Relaxed structures from a DFT study of a free-standing (111) film of 5 cation layers cut from polar orthorhombic (Pca21) Hf0.5Zr0.5O2; polar axis c, Hf and Zr in alternate planes, with 1 × (O replaced by N on the positive face and O replaced by F on the negative face) per 45 Å² cell

They can include metastable forms, forms that only their symmetry keeps from distorting, and reference structures, such as a clean host or a free molecule. Many lattices were held, and may come from another functional. Learned potentials proposed many of the starting structures, and made any amorphous part.

A film (1 F, 10 Hf, 1 N, 38 O and 10 Zr atoms), relaxed in r2SCAN+rVV10:
60
Lattice="7.1419 0 0 3.5415 6.3552 0 0 0 28" pbc="T T F"
O 1.003 0.041 6.983
O 8.697 5.758 7.136
O 3.586 2.459 7.19
O 6.886 2.55 7.693
Zr 3.436 4.958 7.848
Zr 1.808 1.62 7.945
Hf 5.153 1.362 8.009
Hf 7.222 4.585 8.296
O 3.347 0.28 8.648
O 9.05 3.666 8.768
O 5.148 4.409 8.802
O 6.477 0.085 9.198
O 4.694 2.004 9.91
O 1.569 1.415 10.012
N 7.235 4.615 10.336
Zr 3.477 0.414 10.801
Zr 5.38 3.711 10.881
Hf 8.808 3.348 10.966
O 3.349 4.499 11.038
Hf 7.157 0.247 11.121
O 6.969 2.271 11.638
O 5.401 5.783 11.771
O 5.182 0.193 11.902
O 2.875 2.023 12.149
O 8.23 4.047 12.93
O 5.157 3.445 12.997
O 7.239 0.261 13.349
Zr 7.032 2.459 13.758
Hf 5.222 5.35 13.927
Zr 8.903 5.707 13.862
Hf 3.581 2.251 14.029
O 3.361 0.139 14.051
O 3.376 4.289 14.576
O 5.429 1.442 14.725
O 1.598 2.169 14.829
O 6.443 4.056 15.101
O 4.644 6.032 15.875
O 8.731 5.47 15.98
O 3.65 2.29 16.289
Zr 3.445 4.472 16.693
Zr 1.79 1.342 16.797
Hf 5.222 1.041 16.924
O 6.922 2.157 16.989
Hf 7.141 4.286 16.978
O 6.929 6.299 17.537
O 8.977 3.456 17.656
O 5.169 4.14 17.775
O 10.034 6.07 18.065
O 1.596 1.161 18.878
O 4.601 1.734 18.851
O 7.226 4.341 19.245
Zr 3.465 0.098 19.735
Hf 8.723 2.99 19.721
Zr 5.313 3.465 19.722
O 3.289 4.078 19.995
Hf 10.564 6.343 19.962
O 6.907 2.11 20.456
O 5.274 5.503 20.514
O 8.709 6.145 20.698
F 2.756 1.72 21.017

A film (1 F, 10 Hf, 1 N, 38 O and 10 Zr atoms), relaxed in r2SCAN+rVV10:
60
Lattice="7.1419 0 0 3.5415 6.3552 0 0 0 28.1" pbc="T T F"
O 8.767 5.235 7.002
O 3.551 2.56 7.239
O 4.681 6.282 7.153
O 7.062 2.519 7.696
Zr 3.352 4.944 7.873
Zr 1.854 1.58 7.994
Hf 5.161 1.863 8.281
Hf 7.322 4.556 8.323
O 3.56 0.328 8.642
O 5.243 4.027 8.722
O 9.098 3.627 8.976
O 6.369 0.171 9.206
O 1.592 1.334 10.061
O 4.605 2.083 10.171
N 7.228 4.65 10.396
Zr 3.49 0.392 10.85
Hf 8.825 3.336 11.046
Zr 5.42 3.786 11.021
O 3.372 4.547 11.073
Hf 7.126 0.262 11.151
O 6.981 2.296 11.687
O 5.406 5.804 11.86
O 5.182 0.212 11.983
O 2.83 2.042 12.251
O 8.219 4.078 13.006
O 5.165 3.461 13.087
O 7.241 0.288 13.408
Zr 7.044 2.474 13.832
Zr 8.91 5.733 13.939
Hf 5.223 5.38 14.016
O 3.363 0.162 14.146
Hf 3.578 2.267 14.109
O 3.377 4.312 14.649
O 5.439 1.462 14.804
O 1.596 2.197 14.918
O 6.441 4.074 15.183
O 4.637 6.059 15.952
O 8.734 5.489 16.06
O 3.654 2.312 16.366
Zr 3.445 4.493 16.771
Zr 1.794 1.365 16.882
Hf 5.225 1.062 17.002
O 6.923 2.179 17.078
Hf 7.143 4.306 17.056
O 6.93 6.321 17.615
O 8.981 3.476 17.736
O 5.169 4.166 17.854
O 10.035 6.09 18.145
O 4.6 1.757 18.929
O 1.598 1.182 18.96
O 7.229 4.364 19.324
Zr 3.468 0.12 19.815
Hf 8.725 3.013 19.801
Zr 5.315 3.488 19.8
Hf 7.024 0.009 20.042
O 3.29 4.101 20.077
O 6.908 2.133 20.534
O 5.277 5.524 20.594
O 8.711 6.17 20.78
F 2.757 1.742 21.098
